Relaxed surfaces of Ti2ZrN (P63/mmc)

Miller indices refer to the conventional cell with roughly a = 3.0 Å, c = 15.0 Å. A slab's termination, or an adsorbate's site, needn't be the most stable one. Unless it was free, the lattice is the bulk crystal's, which may come from another functional.

A (10-12) slab (10 N, 20 Ti and 10 Zr atoms), relaxed in r2SCAN:
40
Lattice="3.0274 0 0 0 16.0031 0 0 0 27.3128" pbc="T T F"
Ti 0 5.445 7.711
Zr 0 2.604 8.068
Ti 1.514 15.655 8.516
N 1.514 6.312 8.689
N 0 14.325 8.711
Zr 0 10.322 9.132
Ti 1.514 12.982 9.251
Ti 0 7.061 9.912
Ti 1.514 4.547 9.968
Zr 1.514 1.666 10.508
Ti 0 14.857 10.841
N 0 5.4 11.192
N 1.514 13.448 11.235
Zr 1.514 9.341 11.483
Ti 0 12.053 11.622
Ti 1.514 6.207 12.369
Ti 0 3.738 12.472
Ti 1.514 13.945 13.243
Zr 0 0.72 13.258
N 1.514 4.565 13.656
N 0 12.567 13.656
Zr 0 8.411 14.055
Ti 1.514 11.189 14.07
Ti 0 5.393 14.841
Ti 1.514 2.923 14.944
Ti 0 13.08 15.691
Zr 1.514 15.792 15.83
N 0 3.73 16.121
N 1.514 11.686 16.078
Ti 0 10.277 16.472
Zr 1.514 7.465 16.805
Ti 1.514 4.583 17.345
Ti 0 2.069 17.4
Ti 1.514 12.152 18.062
Zr 0 14.811 18.181
N 1.514 2.819 18.624
N 0 10.808 18.602
Ti 1.514 9.478 18.796
Zr 0 6.526 19.245
Ti 0 3.686 19.602

A (10-10) slab (8 N, 16 Ti and 8 Zr atoms), relaxed in r2SCAN:
32
Lattice="3.0274 0 0 0 15.1196 0 0 0 26.3613" pbc="T T F"
Zr 1.514 3.78 7.391
Ti 0 1.252 8.567
Ti 0 6.308 8.567
N 1.514 0.055 9.207
N 1.514 7.505 9.207
Zr 0 3.78 9.932
Ti 0 8.577 10.147
Ti 0 14.103 10.147
Zr 1.514 11.34 10.955
Ti 1.514 1.215 11.066
Ti 1.514 6.345 11.066
N 0 0.029 11.893
N 0 7.53 11.893
Ti 1.514 8.727 12.715
Ti 1.514 13.953 12.715
Zr 1.514 3.78 12.856
Zr 0 11.34 13.505
Ti 0 1.167 13.646
Ti 0 6.393 13.646
N 1.514 7.589 14.468
N 1.514 15.09 14.468
Ti 0 8.774 15.295
Ti 0 13.905 15.295
Zr 0 3.78 15.406
Ti 1.514 1.017 16.214
Ti 1.514 6.543 16.214
Zr 1.514 11.34 16.429
N 0 7.615 17.154
N 0 15.064 17.154
Ti 1.514 8.812 17.795
Ti 1.514 13.867 17.795
Zr 0 11.34 18.97

A (10-11) slab (8 N, 16 Ti and 8 Zr atoms), relaxed in r2SCAN with the first 13 atoms held:
32
Lattice="3.0274 0 0 1.5137 15.3452 0 0 0 26.1753" pbc="T T F"
N 3.027 6.553 11.141
Zr 1.514 2.679 11.356
Ti 1.514 15.283 11.768
Ti 1.514 7.536 12.198
N 3.027 14.001 12.432
Ti 3.027 5.122 12.667
Ti 1.514 12.72 13.097
Zr 3.027 9.978 13.509
N 1.514 6.105 13.724
Zr 3.027 2.231 13.939
Ti 3.027 14.835 14.351
Ti 3.027 7.088 14.781
N 1.514 13.553 15.016
Ti 3.027 5.927 7.741
N 1.514 6.994 8.517
Zr 3.027 3.192 8.74
Ti 1.514 0.408 9.392
Ti 3.027 7.883 9.623
N 1.514 14.455 9.773
Ti 1.514 5.484 10.112
Ti 3.027 13.253 10.536
Zr 1.514 10.391 10.992
Ti 1.514 4.713 15.281
Ti 3.027 12.218 15.614
Zr 1.514 9.468 16.326
N 3.027 5.661 16.377
Zr 1.514 1.638 16.463
Ti 1.514 14.318 16.878
Ti 1.514 6.726 17.223
N 3.027 13.073 17.632
Ti 1.514 11.789 18.064
Zr 3.027 9.064 18.815

A (10-13) slab (20 N, 40 Ti and 20 Zr atoms), relaxed in r2SCAN:
80
Lattice="6.0549 0 0 1.5137 17.0432 0 0 0 26.6297" pbc="T T F"
N 6.016 6.746 7.814
Zr 1.287 10.609 8.522
Zr 4.246 10.603 8.54
Ti 6.005 4.98 8.598
Zr 3.16 2.015 8.714
Zr 6.193 1.983 8.693
Ti 2.986 4.903 8.663
N 1.39 14.686 8.679
N 4.422 14.686 8.678
Ti 2.895 16.038 8.698
Ti 5.926 16.03 8.68
Ti 1.42 7.369 8.873
Ti 4.526 7.365 8.854
Ti 2.927 13.291 9.018
Ti 5.956 13.28 9.019
N 1.461 5.534 9.872
N 4.509 5.535 9.874
Zr 5.791 9.303 10.711
Ti 1.482 3.66 10.829
Ti 4.508 3.659 10.828
Zr 2.77 9.324 10.771
Zr 4.761 0.685 10.934
Ti 1.419 14.882 10.859
Ti 4.451 14.883 10.858
Zr 1.737 0.685 10.965
N 5.987 13.423 11.047
N 2.961 13.433 11.05
Ti 2.99 6.134 11.163
Ti 6.015 6.127 11.188
Ti 1.468 11.993 11.215
Ti 4.485 11.996 11.218
N 3.018 4.301 12.17
N 6.045 4.293 12.175
Ti 3.013 13.621 13.104
Ti 6.041 13.619 13.1
Ti 3.023 2.461 13.152
Ti 6.049 2.457 13.152
Zr 1.217 8.034 13.164
Zr 4.209 8.017 13.179
N 1.514 12.203 13.315
N 4.541 12.203 13.315
Ti 1.52 4.907 13.477
Ti 4.545 4.902 13.478
Ti 3.041 10.787 13.53
Ti 6.07 10.786 13.525
Zr 1.811 16.373 13.465
Zr 4.873 16.389 13.451
N 1.524 3.071 14.454
N 4.551 3.063 14.46
Ti 1.554 1.236 15.442
Ti 1.559 12.413 15.414
Ti 4.597 12.41 15.412
Ti 4.578 1.229 15.466
N 3.095 10.983 15.583
N 6.121 10.974 15.58
Zr 2.808 6.678 15.695
Zr 5.832 6.678 15.664
Ti 3.06 3.704 15.802
Ti 6.087 3.703 15.801
Ti 1.609 9.524 15.77
Ti 4.632 9.524 15.772
Zr 3.291 15.104 15.919
Zr 6.312 15.082 15.858
N 3.059 1.828 16.756
N 6.108 1.829 16.757
Ti 3.126 11.127 17.611
Ti 6.155 11.115 17.612
Ti 1.607 17.038 17.757
Ti 4.556 17.041 17.776
Zr 4.409 5.348 17.916
Zr 1.376 5.381 17.936
Ti 3.157 8.377 17.95
Ti 6.187 8.368 17.932
Ti 1.564 2.383 18.032
Ti 4.583 2.46 17.967
N 1.637 9.72 17.95
N 4.66 9.72 17.951
Zr 1.74 13.797 18.108
Zr 4.836 13.803 18.09
N 1.553 0.617 18.815

A (20-23) slab (18 N, 36 Ti and 18 Zr atoms), relaxed in r2SCAN with the first 26 atoms held:
72
Lattice="3.0274 0 0 1.5137 31.2454 0 0 0 27.6592" pbc="T T F"
N 3.027 29.265 11.807
Ti 1.514 6.888 12.308
Zr 3.027 17.411 12.335
N 1.514 21.289 12.441
Ti 1.514 27.933 12.363
Ti 1.514 14.645 12.519
Zr 3.027 25.167 12.547
Ti 3.027 4.444 12.575
N 3.027 13.313 13.076
Zr 3.027 1.458 13.604
Ti 1.514 11.981 13.632
Ti 3.027 22.181 13.576
N 1.514 5.336 13.71
Zr 3.027 9.215 13.816
Ti 1.514 19.737 13.844
Ti 3.027 29.937 13.788
N 1.514 28.605 14.344
Ti 3.027 6.228 14.845
Zr 1.514 16.751 14.873
Ti 3.027 27.273 14.901
N 3.027 20.629 14.979
Ti 1.514 3.784 15.112
Ti 3.027 13.985 15.056
Zr 1.514 24.507 15.084
N 1.514 12.653 15.613
Ti 1.514 21.521 16.114
Ti 3.027 5.757 7.71
Zr 3.027 2.927 8.278
N 1.514 6.715 8.61
Ti 1.514 0.02 8.947
Ti 1.514 20.951 9.007
N 1.514 29.951 9.246
Ti 3.027 7.463 9.811
Zr 1.514 18.164 9.777
N 3.027 21.934 9.878
Ti 3.027 28.653 9.887
Ti 1.514 5.015 10.014
Zr 1.514 25.974 10.089
Ti 3.027 15.321 10.195
N 1.514 13.995 10.462
Zr 1.514 2.193 10.783
Ti 1.514 22.8 11.027
Ti 3.027 12.733 11.12
N 3.027 5.971 11.196
Ti 3.027 20.327 11.339
Ti 1.514 30.652 11.328
Zr 1.514 9.841 11.352
Ti 3.027 11.276 16.099
Zr 1.514 0.747 16.244
N 3.027 4.682 16.233
Ti 1.514 29.281 16.336
Ti 3.027 19.112 16.414
Zr 1.514 8.482 16.635
N 3.027 27.915 16.852
Zr 3.027 15.954 17.337
Ti 1.514 5.636 17.388
Ti 1.514 26.536 17.356
Ti 1.514 13.266 17.532
Ti 3.027 3.14 17.64
N 1.514 19.966 17.584
Zr 3.027 23.746 17.846
N 3.027 11.973 18.18
Ti 1.514 10.657 18.476
Ti 3.027 20.953 18.519
Zr 1.514 31.194 18.672
N 1.514 3.98 18.804
Ti 3.027 28.526 18.785
Zr 3.027 7.738 19.125
N 1.514 27.219 19.43
Ti 3.027 4.927 19.705
Ti 3.027 25.906 19.766
Zr 1.514 23.144 20.306
